Relaxed structures from a DFT study of Al on Si's site next to In on Si's site in Si (Fd-3m)

They can include metastable forms and reference structures, such as a clean host or a free molecule. Learned potentials proposed many of the starting structures, and made any amorphous part.

A periodic cell (AlInSi254), relaxed in DD-r2SCAN (8.5% exact exchange):
256
Lattice="-10.8755 10.8755 10.8755 10.8755 -10.8755 10.8755 10.8755 10.8755 -10.8755" pbc="T T T"
Si 9.516 9.519 -9.517
Si 10.881 8.165 -8.158
Si 9.524 6.81 -6.799
Si 6.798 14.946 -6.793
Si 8.139 8.157 -5.456
Si 5.439 5.444 -5.437
Si 13.594 8.155 -5.439
Si 10.873 10.875 -5.441
Si 8.157 13.589 -5.438
Si 5.442 16.269 -5.396
Si 4.083 4.088 -4.069
Si 9.518 4.079 -4.077
Si 6.794 6.801 -4.078
Si 12.229 6.795 -4.086
Si 9.487 9.518 -4.107
Si 6.784 12.233 -4.087
Si 4.075 14.925 -4.05
Si 10.833 8.151 -2.763
Si 5.439 2.72 -2.713
Si 16.315 2.724 -2.717
Si 2.716 5.442 -2.714
Si 8.149 5.435 -2.722
Si 13.586 5.424 -2.733
Si 5.434 8.158 -2.719
Si 2.717 10.873 -2.718
Si 8.136 10.873 -2.737
Si 5.436 13.576 -2.703
Si 2.72 16.295 -2.699
Si 4.075 1.36 -1.358
Si 14.956 1.361 -1.361
Si 6.794 4.078 -1.355
Si 12.229 4.07 -1.362
Si 4.076 6.799 -1.357
Si 9.507 6.792 -1.365
Si 14.926 6.791 -1.366
Si 6.793 9.515 -1.361
Si 12.17 9.516 -1.421
Si 9.485 12.239 -1.386
Si 6.792 14.953 -1.357
Si 9.524 1.357 -1.347
Si 4.075 12.224 -1.349
Si 1.36 14.945 -1.347
Si 13.405 8.072 -0.084
Si 10.881 -0.002 0.008
Si 16.312 0.002 0.001
Si 2.715 2.72 -0.001
Si 8.139 2.701 0.001
Si 13.594 2.717 -0.002
Si 5.434 5.438 0.001
Si 10.833 5.394 -0.005
Si 2.716 8.157 0.001
Si 8.151 8.153 -0.004
Si 0 10.875 -0.002
Si 5.437 10.871 0.005
Si 10.829 10.872 -0.044
Si 2.719 13.587 0.008
Si 8.149 13.595 -0.002
Si 0.017 16.329 0.001
Si 4.078 -1.36 1.36
Si 9.516 -1.361 1.362
Si 14.953 -1.359 1.359
Si 6.786 1.348 1.361
Si 1.36 1.357 1.358
Si 12.237 1.36 1.362
Si 17.673 1.361 1.356
Si 9.487 4.05 1.361
Si -1.353 4.071 1.358
Si 4.075 4.077 1.359
Si 14.95 4.075 1.362
Si 12.17 6.736 1.36
Si 1.357 6.795 1.356
Si 6.793 6.796 1.359
Si -1.358 9.519 1.362
Si 4.076 9.516 1.359
Si 9.508 9.513 1.357
Si 1.358 12.231 1.362
Si 6.795 12.236 1.361
Si -1.332 14.982 1.361
Si 4.078 14.953 1.362
Si 1.37 17.683 1.361
Si 5.436 -2.719 2.721
Si 10.873 -2.72 2.722
Si 2.719 -0.001 2.719
Si 8.155 -0.003 2.72
Si 13.594 0 2.718
Si 19.03 0.001 2.716
Si 0.003 2.714 2.718
Si 5.428 2.712 2.717
Si 10.873 2.715 2.719
Si 16.314 2.717 2.718
Si -2.706 5.424 2.726
Si 2.717 5.439 2.716
Si 8.136 5.419 2.717
Si 13.592 5.433 2.72
Si 10.829 8.112 2.716
Si 0 8.155 2.718
Si 5.437 8.162 2.715
Si -2.715 10.877 2.72
Si 2.718 10.875 2.718
Si 8.154 10.873 2.717
Si 0.002 13.596 2.719
Si 5.438 13.596 2.722
Si -2.701 16.333 2.717
Si 2.72 16.314 2.72
Si 4.08 -4.08 4.08
Si 9.516 -4.083 4.082
Si 14.951 -4.077 4.079
Si 1.362 -1.357 4.079
Si 6.798 -1.363 4.08
Si 12.236 -1.361 4.076
Si 17.661 -1.358 4.067
Si -1.359 1.358 4.076
Si 4.075 1.356 4.079
Si 9.516 1.357 4.077
Si 14.95 1.36 4.075
Si 1.36 4.077 4.076
Si 6.784 4.069 4.076
Si 12.232 4.075 4.081
Si 14.953 6.736 4.142
Si -1.353 6.795 4.083
Si 4.075 6.807 4.067
Si 9.485 6.77 4.082
Si 12.196 9.388 4.117
Si -4.018 9.516 4.142
Si 1.358 9.519 4.075
Si 6.795 9.518 4.079
Si -1.358 12.237 4.081
Si 4.079 12.233 4.076
Si -4.053 14.984 4.082
Si 1.361 14.953 4.077
Si 5.44 -5.436 5.443
Si 8.154 -2.722 5.443
Si 13.59 -2.72 5.439
Si 5.438 -0.001 5.436
Si 10.879 -0.001 5.434
Si 16.304 -0.002 5.431
Si 2.718 2.72 5.435
Si 8.157 2.719 5.432
Si 13.594 2.715 5.439
Si 0.005 5.436 5.438
Si 10.872 5.434 5.441
Si 5.436 5.454 5.42
Si 2.719 8.165 5.431
Si 8.149 8.155 5.439
Si 0.002 10.875 5.439
Si 5.438 10.878 5.439
Si 10.873 10.85 5.439
Si -2.716 13.597 5.441
Si 2.718 13.59 5.434
Si -0.001 16.311 5.432
Si 13.596 8.112 5.483
Si -2.676 8.151 5.479
Si -5.395 10.872 5.483
Si 6.788 -4.071 6.811
Si 12.231 -4.083 6.796
Si 4.074 -1.357 6.794
Si 9.522 -1.361 6.79
Si 14.95 -1.361 6.796
Si 1.356 1.362 6.795
Si 6.798 1.364 6.789
Si 12.236 1.357 6.796
Si -1.361 4.079 6.794
Si 4.075 4.106 6.769
Si 9.514 4.075 6.798
Si -4.074 6.792 6.805
Si 1.36 6.81 6.788
Si 6.792 6.8 6.797
Si 12.23 6.77 6.827
Si -6.795 9.513 6.804
Si -1.332 9.518 6.825
Si 4.078 9.519 6.797
Si 9.505 9.51 6.807
Si -4.053 12.239 6.827
Si 1.361 12.233 6.796
Si 6.801 12.238 6.796
Si 4.078 14.946 6.79
Si 8.169 0.007 8.143
Si 5.442 2.76 8.113
Si 2.72 5.457 8.138
Si 8.153 -5.435 8.159
Si 5.422 -2.705 8.174
Si 10.869 -2.722 8.158
Si 2.716 0.001 8.152
Si -0.004 2.721 8.153
Si 10.88 2.719 8.155
Si -2.717 5.435 8.163
Si 8.158 5.444 8.154
Si -5.435 8.153 8.161
Si 0.017 8.157 8.173
Si 5.436 8.159 8.157
Si 10.873 8.155 8.163
Si -8.156 10.873 8.159
Si -2.701 10.873 8.176
Si 2.72 10.876 8.158
Si 8.151 10.877 8.161
Si -0.001 13.589 8.155
Si 9.516 -9.513 9.512
Si 6.788 -6.784 9.524
Si 12.231 -6.798 9.512
Si 9.501 -4.071 9.524
Si 12.232 -1.363 9.515
Si 6.802 -1.333 9.51
Si 4.077 1.423 9.455
Si 9.523 1.364 9.514
Si 1.355 4.108 9.489
Si 6.801 4.086 9.511
Si -6.798 6.796 9.52
Si -1.36 6.801 9.519
Si 4.078 6.801 9.515
Si 9.515 6.8 9.52
Si -9.518 9.518 9.517
Si -4.078 9.515 9.52
Si 1.37 9.518 9.527
Si 6.794 9.517 9.518
Si 5.521 0.188 10.791
Si 2.721 2.764 10.832
Si 10.873 -10.873 10.874
Si 8.154 -8.152 10.873
Si 5.422 -5.421 10.89
Si 10.869 -5.436 10.873
Si 8.138 -2.705 10.89
Si 8.199 2.76 10.871
Si -5.44 5.438 10.879
Si -0.002 5.444 10.874
Si 5.441 5.442 10.872
Si -8.153 8.162 10.875
Si -2.72 8.158 10.879
Si 2.722 8.156 10.881
Si 8.155 8.159 10.877
Si -5.444 10.871 10.875
In 4.212 -1.494 12.101
Si 1.32 1.398 12.107
Si 6.858 1.423 12.235
Si -1.37 4.088 12.23
Si 4.08 4.085 12.232
Si -4.082 6.799 12.236
Si 1.357 6.798 12.237
Si 6.797 6.801 12.235
Si 6.803 -4.085 12.262
Si -0.003 2.72 13.57
Si 5.481 2.764 13.591
Si -2.724 5.442 13.596
Si 2.72 5.439 13.592
Si 5.432 8.156 13.59
Si 5.521 -2.803 13.782
Al 2.504 0.214 13.809
Si -1.344 1.347 14.942
Si 1.371 4.062 14.942
Si 4.205 1.398 14.992
Si -4.075 4.077 14.957
Si -2.708 2.712 16.307
Si 2.743 2.72 16.315
Si 0.005 5.426 16.307
Si 1.371 1.347 17.656
Si -1.359 4.077 17.671
Si 0.005 2.712 19.02

A periodic cell (AlInSi254, charge -1, net moment 1 μB), relaxed in DD-r2SCAN (8.5% exact exchange):
256
Lattice="-10.8755 10.8755 10.8755 10.8755 -10.8755 10.8755 10.8755 10.8755 -10.8755" pbc="T T T"
Si 9.515 9.518 -9.517
Si 10.88 8.164 -8.157
Si 9.522 6.807 -6.799
Si 8.141 8.158 -5.452
Si 5.438 5.44 -5.435
Si 8.156 13.591 -5.438
Si 5.436 16.279 -5.404
Si 4.075 4.097 -4.059
Si 9.516 4.078 -4.078
Si 6.793 6.799 -4.079
Si 12.23 6.794 -4.082
Si 9.491 9.516 -4.101
Si 6.786 12.233 -4.085
Si 4.077 14.93 -4.054
Si 10.841 8.157 -2.753
Si 5.437 2.721 -2.716
Si 16.314 2.723 -2.718
Si 8.151 5.437 -2.72
Si 13.594 5.415 -2.741
Si 2.718 5.45 -2.706
Si 5.435 8.158 -2.717
Si 2.717 10.874 -2.718
Si 8.14 10.875 -2.734
Si 5.436 13.579 -2.704
Si 2.718 16.298 -2.703
Si 4.075 1.36 -1.361
Si 14.954 1.362 -1.36
Si 6.793 4.077 -1.357
Si 12.23 4.074 -1.362
Si 4.076 6.805 -1.351
Si 9.511 6.794 -1.362
Si 14.925 6.779 -1.377
Si 6.796 9.515 -1.359
Si 12.185 9.509 -1.402
Si 9.493 12.233 -1.378
Si 6.794 14.953 -1.356
Si 9.522 1.357 -1.349
Si 4.076 12.225 -1.349
Si 1.36 14.947 -1.349
Si 13.453 8.065 -0.091
Si 10.881 -0.001 0.008
Si 16.308 0.002 0.005
Si 2.716 2.72 -0.002
Si 8.141 2.703 0.002
Si 13.594 2.72 0
Si 5.435 5.439 0.002
Si 10.841 5.403 0.001
Si 2.716 8.161 0.005
Si 8.156 8.156 0
Si 5.439 10.872 0.006
Si 10.848 10.88 -0.029
Si 2.718 13.588 0.008
Si 0.014 16.327 0.002
Si 4.076 -1.359 1.36
Si 9.515 -1.361 1.362
Si 14.952 -1.359 1.361
Si 6.786 1.349 1.361
Si 1.364 1.354 1.358
Si 12.237 1.361 1.362
Si 17.672 1.362 1.359
Si -1.345 4.063 1.361
Si 4.075 4.078 1.359
Si 9.491 4.055 1.36
Si 14.951 4.08 1.362
Si 1.356 6.797 1.359
Si 6.796 6.797 1.359
Si 12.185 6.754 1.353
Si -1.362 9.518 1.362
Si 4.077 9.517 1.361
Si 9.517 9.515 1.359
Si 1.356 12.232 1.362
Si 6.798 12.235 1.362
Si -1.337 14.978 1.36
Si 4.078 14.953 1.362
Si 1.368 17.682 1.361
Si 5.433 -2.715 2.721
Si 10.874 -2.721 2.721
Si 2.72 -0.002 2.72
Si 8.155 -0.002 2.72
Si 13.595 0 2.717
Si 19.03 0.001 2.718
Si 0.009 2.709 2.719
Si 5.429 2.713 2.719
Si 10.874 2.719 2.72
Si 16.313 2.721 2.719
Si -2.697 5.415 2.719
Si 2.717 5.439 2.718
Si 8.14 5.422 2.719
Si 13.594 5.442 2.719
Si 10.848 8.127 2.724
Si -0.003 8.156 2.719
Si 5.439 8.162 2.716
Si 2.717 10.874 2.718
Si 8.159 10.875 2.719
Si -0.001 13.595 2.72
Si 5.439 13.595 2.721
Si -2.705 16.329 2.719
Si 2.72 16.314 2.72
Si 4.079 -4.079 4.081
Si 9.514 -4.081 4.082
Si 14.951 -4.08 4.079
Si 1.361 -1.357 4.081
Si 6.797 -1.361 4.081
Si 12.239 -1.361 4.073
Si 17.662 -1.358 4.069
Si -1.359 1.357 4.078
Si 4.075 1.356 4.081
Si 9.517 1.359 4.077
Si 14.951 1.361 4.076
Si -4.076 4.074 4.082
Si 1.36 4.076 4.078
Si 6.786 4.071 4.077
Si 12.235 4.081 4.078
Si -1.357 6.794 4.082
Si 4.076 6.807 4.069
Si 9.493 6.778 4.077
Si 14.96 6.754 4.128
Si 12.185 9.435 4.127
Si -4.037 9.509 4.128
Si 1.356 9.518 4.076
Si 6.798 9.518 4.079
Si -1.363 12.234 4.078
Si 4.079 12.229 4.073
Si -4.061 14.975 4.077
Si 1.359 14.952 4.077
Si 5.439 -5.438 5.442
Si 2.718 -2.72 5.44
Si 8.155 -2.721 5.442
Si 13.592 -2.721 5.439
Si -0.002 0 5.438
Si 5.438 0 5.44
Si 10.884 -0.001 5.428
Si 16.305 -0.001 5.432
Si 2.718 2.719 5.438
Si 8.156 2.719 5.435
Si 13.593 2.719 5.439
Si 0.003 5.437 5.438
Si 10.873 5.437 5.44
Si 5.435 5.452 5.423
Si 2.718 8.164 5.432
Si 8.153 8.156 5.441
Si -0.001 10.876 5.439
Si 5.439 10.877 5.439
Si -2.719 13.596 5.44
Si 2.718 13.584 5.428
Si -0.001 16.313 5.435
Si 13.588 8.127 5.465
Si -2.686 8.157 5.471
Si 10.86 10.85 5.452
Si -5.409 10.88 5.465
Si 9.515 -6.798 6.797
Si 6.789 -4.071 6.809
Si 12.231 -4.081 6.798
Si 4.075 -1.358 6.799
Si 9.53 -1.359 6.782
Si 14.951 -1.36 6.797
Si 1.359 1.359 6.8
Si 6.799 1.363 6.794
Si 12.236 1.359 6.796
Si -1.36 4.078 6.797
Si 4.077 4.102 6.774
Si 9.515 4.077 6.797
Si -4.076 6.794 6.802
Si 1.36 6.807 6.79
Si 6.794 6.8 6.797
Si 12.235 6.778 6.819
Si -1.337 9.516 6.822
Si 4.078 9.518 6.797
Si 9.496 9.518 6.816
Si -4.061 12.234 6.819
Si 1.359 12.233 6.796
Si 6.799 12.238 6.798
Si 4.076 14.938 6.782
Si 8.178 -0.001 8.134
Si 5.436 2.752 8.123
Si 2.718 5.453 8.142
Si 8.153 -5.436 8.159
Si 5.427 -2.709 8.173
Si 10.871 -2.721 8.157
Si 2.718 0 8.161
Si -0.003 2.72 8.156
Si 10.878 2.719 8.157
Si -2.719 5.436 8.161
Si 8.157 5.442 8.156
Si -5.439 8.156 8.156
Si 0.014 8.158 8.171
Si 5.435 8.158 8.159
Si 10.872 8.156 8.159
Si -2.705 10.875 8.173
Si 2.72 10.877 8.158
Si 8.143 10.875 8.17
Si -0.001 13.591 8.157
Si 9.514 -9.513 9.514
Si 6.789 -6.786 9.524
Si 12.231 -6.797 9.514
Si 9.504 -4.071 9.524
Si 12.231 -1.361 9.516
Si 6.815 -1.332 9.498
Si 4.084 1.408 9.474
Si 9.519 1.363 9.513
Si 1.36 4.1 9.498
Si 6.8 4.083 9.513
Si -6.798 6.797 9.517
Si -1.359 6.799 9.519
Si 4.078 6.798 9.516
Si 9.516 6.8 9.519
Si -4.079 9.515 9.517
Si 1.368 9.517 9.526
Si 6.788 9.517 9.525
Si 5.528 0.14 10.785
Si 2.713 2.745 10.847
Si 10.874 -10.874 10.874
Si 8.155 -8.153 10.874
Si 5.427 -5.422 10.886
Si 10.871 -5.438 10.874
Si 8.139 -2.709 10.886
Si 10.873 0 10.875
Si -2.722 2.721 10.875
Si 8.19 2.752 10.876
Si -5.44 5.439 10.877
Si -0.003 5.44 10.875
Si 5.437 5.437 10.876
Si -8.154 8.161 10.874
Si -2.721 8.158 10.877
Si 2.721 8.155 10.881
Si 8.154 8.158 10.878
Si -5.444 10.872 10.874
In 4.144 -1.427 12.168
Si 1.31 1.408 12.155
Si 6.839 1.409 12.229
Si -1.379 4.097 12.238
Si 4.078 4.076 12.235
Si -4.088 6.805 12.236
Si 1.358 6.795 12.237
Si 6.796 6.798 12.235
Si 6.815 -4.097 12.263
Si 8.151 0 13.594
Si -0.015 2.733 13.569
Si 5.466 2.745 13.6
Si 2.718 5.434 13.594
Si -2.733 5.45 13.595
Si 5.432 8.155 13.592
Si 5.528 -2.81 13.735
Al 2.587 0.13 13.725
Si -1.345 1.353 14.948
Si 1.365 4.063 14.948
Si 4.158 1.407 15.003
Si -4.077 4.079 14.957
Si -2.711 2.713 16.308
Si 2.743 2.733 16.328
Si 0.004 5.428 16.308
Si 4.078 -1.36 17.671
Si 1.365 1.353 17.658
Si 2.718 -0.001 19.029
Si 0.004 2.713 19.023
Si 1.358 -1.358 20.39

A periodic cell (AlInSi254, charge -2), relaxed in DD-r2SCAN (8.5% exact exchange):
256
Lattice="-10.8755 10.8755 10.8755 10.8755 -10.8755 10.8755 10.8755 10.8755 -10.8755" pbc="T T T"
Si 8.17 10.873 -8.154
Si 6.803 9.517 -6.797
In 12.231 9.513 -6.793
Si 5.438 5.436 -5.437
Si 10.878 5.45 -5.44
Si 8.168 8.16 -5.44
Si 5.442 10.876 -5.437
Si 13.674 8.061 -5.342
Si 10.78 10.955 -5.342
Si 4.079 4.081 -4.078
Si 9.521 4.085 -4.084
Si 14.956 4.079 -4.074
Si 6.803 6.803 -4.084
Si 4.081 9.517 -4.079
Si 6.797 12.238 -4.074
Si 12.258 6.762 -4.043
Si 9.48 9.54 -4.043
Si 5.433 2.715 -2.714
Si 10.874 2.72 -2.717
Si 16.312 2.717 -2.719
Si 8.157 5.439 -2.72
Si 13.587 5.404 -2.685
Si 5.438 8.156 -2.717
Si 10.878 8.16 -2.731
Si 2.719 10.875 -2.719
Si 8.122 10.869 -2.685
Si 5.436 13.594 -2.719
Si 9.516 1.361 -1.362
Si 14.954 1.357 -1.356
Si 6.797 4.079 -1.359
Si 4.079 6.797 -1.362
Si 9.521 6.803 -1.365
Si 1.36 9.515 -1.359
Si 4.075 12.236 -1.356
Si 4.07 17.663 -1.37
Si 4.077 1.359 -1.348
Si 12.237 4.053 -1.334
Si 6.771 9.519 -1.334
Si 10.872 -0.001 0.001
Si 16.316 0 0.001
Si 8.152 2.715 0.004
Si 13.594 2.702 0.017
Si 2.695 2.753 -0.034
Si 5.433 5.434 0.004
Si 10.874 5.436 -0.001
Si 2.718 8.154 0.001
Si 8.155 8.156 -0.001
Si 0.005 10.876 0.006
Si 5.42 10.875 0.017
Si 2.719 13.598 0.001
Si 1.327 1.422 1.297
Si 1.342 17.653 1.332
Si 9.51 -1.358 1.36
Si 14.957 -1.358 1.362
Si 12.233 1.35 1.369
Si 6.785 1.359 1.36
Si 17.68 1.355 1.364
Si -1.37 4.089 1.368
Si 4.077 4.067 1.36
Si 9.516 4.081 1.358
Si 14.954 4.075 1.362
Si 1.36 6.792 1.36
Si 6.799 6.797 1.358
Si 12.235 6.798 1.357
Si -1.352 9.516 1.368
Si 4.068 9.514 1.369
Si 9.516 9.517 1.357
Si 1.36 12.238 1.362
Si 6.794 12.236 1.362
Si 4.073 14.962 1.364
Al 2.818 0.1 2.619
Si -0.096 18.937 2.64
Si 10.871 -2.715 2.722
Si 16.318 -2.719 2.719
Si 8.148 0.001 2.719
Si 13.596 -0.003 2.722
Si -0.013 2.725 2.708
Si 10.872 2.718 2.72
Si 16.316 2.719 2.719
Si 5.471 2.753 2.743
Si 2.719 5.43 2.719
Si 13.593 5.438 2.718
Si 8.18 5.462 2.721
Si 0.004 8.153 2.722
Si 5.437 8.154 2.72
Si 10.884 8.166 2.717
Si -2.719 10.876 2.72
Si 2.715 10.877 2.722
Si 8.157 10.875 2.718
Si -0.001 13.599 2.719
Si 5.437 13.597 2.719
Si 2.715 16.327 2.722
Si 9.513 -4.078 4.079
Si 14.956 -4.078 4.078
Si 6.785 -1.358 4.077
Si 12.233 -1.357 4.076
Si -1.38 1.387 4.095
Si 4.14 1.422 4.111
Si 9.51 1.359 4.077
Si 14.957 1.357 4.077
Si 1.36 4.067 4.077
Si 6.829 4.111 4.071
Si 12.234 4.078 4.078
Si -1.36 6.794 4.079
Si 4.078 6.792 4.077
Si 9.531 6.813 4.078
Si -4.079 9.517 4.079
Si 1.361 9.515 4.076
Si 6.796 9.515 4.078
Si -1.359 12.238 4.078
Si 4.075 12.238 4.077
Si 1.359 14.96 4.078
Si -1.395 17.638 4.055
Si 10.874 -5.435 5.436
Si 8.15 -2.716 5.435
Si 13.596 -2.71 5.429
Si 10.871 -0.003 5.434
Si -2.742 2.741 5.431
Si 8.154 2.722 5.439
Si 13.594 2.714 5.432
Si 0.002 5.431 5.435
Si 5.44 5.436 5.439
Si 10.877 5.44 5.439
Si -2.717 8.156 5.436
Si 2.716 8.153 5.434
Si 8.158 8.159 5.439
Si -5.439 10.875 5.441
Si 0.008 10.878 5.429
Si 5.432 10.876 5.432
Si -2.721 13.596 5.438
Si 2.718 13.599 5.438
Si 5.443 0.011 5.45
Si 2.729 2.725 5.45
Si 9.518 -6.799 6.797
Si 6.796 -4.08 6.799
Si 12.235 -4.062 6.782
Si 4.105 -1.376 6.818
Si 9.513 -1.36 6.797
Si 1.343 1.387 6.818
Si 6.807 1.351 6.807
Si 12.234 1.351 6.789
Si -1.362 4.078 6.799
Si 4.07 4.089 6.807
Si 9.516 4.076 6.795
Si 14.951 4.073 6.79
Si -4.081 6.8 6.797
Si 1.358 6.794 6.797
Si 6.795 6.798 6.795
Si 12.234 6.798 6.8
Si -6.798 9.517 6.803
Si -1.344 9.517 6.782
Si 4.069 9.516 6.789
Si 9.516 9.515 6.8
Si -4.077 12.236 6.797
Si 1.36 12.238 6.797
Si 6.791 12.233 6.79
Si 13.592 -5.414 8.133
Si 2.716 -0.003 8.143
Si 10.876 2.707 8.146
Si 13.596 5.427 8.147
Si 5.425 8.158 8.146
Si -2.696 10.874 8.133
Si 8.145 10.877 8.147
Si 10.874 -8.154 8.159
Si 8.157 -5.437 8.156
Si 5.459 -2.712 8.179
Si 10.874 -2.717 8.155
Si 8.166 0.002 8.168
Si 0.006 2.741 8.179
Si 5.437 2.718 8.154
Si -2.719 5.439 8.156
Si 2.72 5.448 8.168
Si 8.157 5.438 8.156
Si -5.436 8.156 8.159
Si 0.002 8.156 8.155
Si 10.878 8.16 8.163
Si -8.157 10.876 8.165
Si 2.717 10.876 8.156
Si 6.798 -6.799 9.518
Si 12.242 -6.764 9.484
Si 4.08 -4.082 9.516
Si 9.518 -4.078 9.518
Si 1.359 -1.359 9.51
Si 6.816 -1.362 9.534
Si -1.364 1.362 9.516
Si 4.073 1.355 9.508
Si 9.523 1.357 9.522
Si -4.081 4.08 9.518
Si 1.357 4.097 9.534
Si 6.795 4.077 9.515
Si 12.232 4.061 9.497
Si -1.36 6.8 9.518
Si 4.076 6.804 9.522
Si 9.514 6.796 9.517
Si -9.515 9.518 9.528
Si -4.046 9.524 9.484
Si 1.358 9.517 9.517
Si 6.779 9.514 9.497
Si 9.506 12.227 9.506
Si -5.404 10.852 10.842
Si 10.863 -10.864 10.87
Si 8.159 -8.157 10.876
Si 5.437 -5.437 10.877
Si 10.874 -5.439 10.873
Si 2.718 -2.719 10.871
Si 8.167 -2.717 10.888
Si -0.001 0 10.871
Si 5.437 0 10.873
Si -2.719 2.718 10.877
Si 2.719 2.719 10.873
Si 8.156 2.717 10.876
Si -5.439 5.441 10.876
Si 0.001 5.449 10.888
Si 5.436 5.438 10.876
Si 10.882 5.415 10.854
Si -8.146 8.144 10.87
Si -2.721 8.156 10.873
Si 2.719 8.163 10.881
Si 8.134 8.164 10.854
Si 6.791 -4.071 12.237
Si 4.075 -1.358 12.232
Si 1.36 1.357 12.232
Si 6.794 1.357 12.234
Si -1.353 4.073 12.237
Si 4.075 4.075 12.234
Si 9.512 4.079 12.233
Si -4.069 6.787 12.243
Si 1.359 6.806 12.244
Si 6.797 6.794 12.233
Si -6.735 9.484 12.173
Si 9.495 9.5 12.208
Si 8.145 -5.428 13.593
Si 5.432 -2.713 13.594
Si 2.715 -0.003 13.593
Si 0.005 2.714 13.594
Si 5.42 2.702 13.595
Si -2.709 5.427 13.593
Si 2.719 5.438 13.595
Si 8.122 5.404 13.602
Si -5.432 8.144 13.584
Si 6.779 -6.778 14.956
Si 4.069 -4.07 14.954
Si 1.361 -1.357 14.955
Si 4.068 1.35 14.956
Si -1.352 1.351 14.954
Si -4.06 4.061 14.956
Si 1.36 4.078 14.955
Si 6.771 4.053 14.951
Si -6.77 6.777 14.97
Si 5.425 -5.426 16.312
Si 2.716 -2.715 16.317
Si 0.004 -0.003 16.317
Si -2.708 2.707 16.312
Si 2.718 2.718 16.316
Si -5.416 5.415 16.307
Si 1.36 1.359 17.678
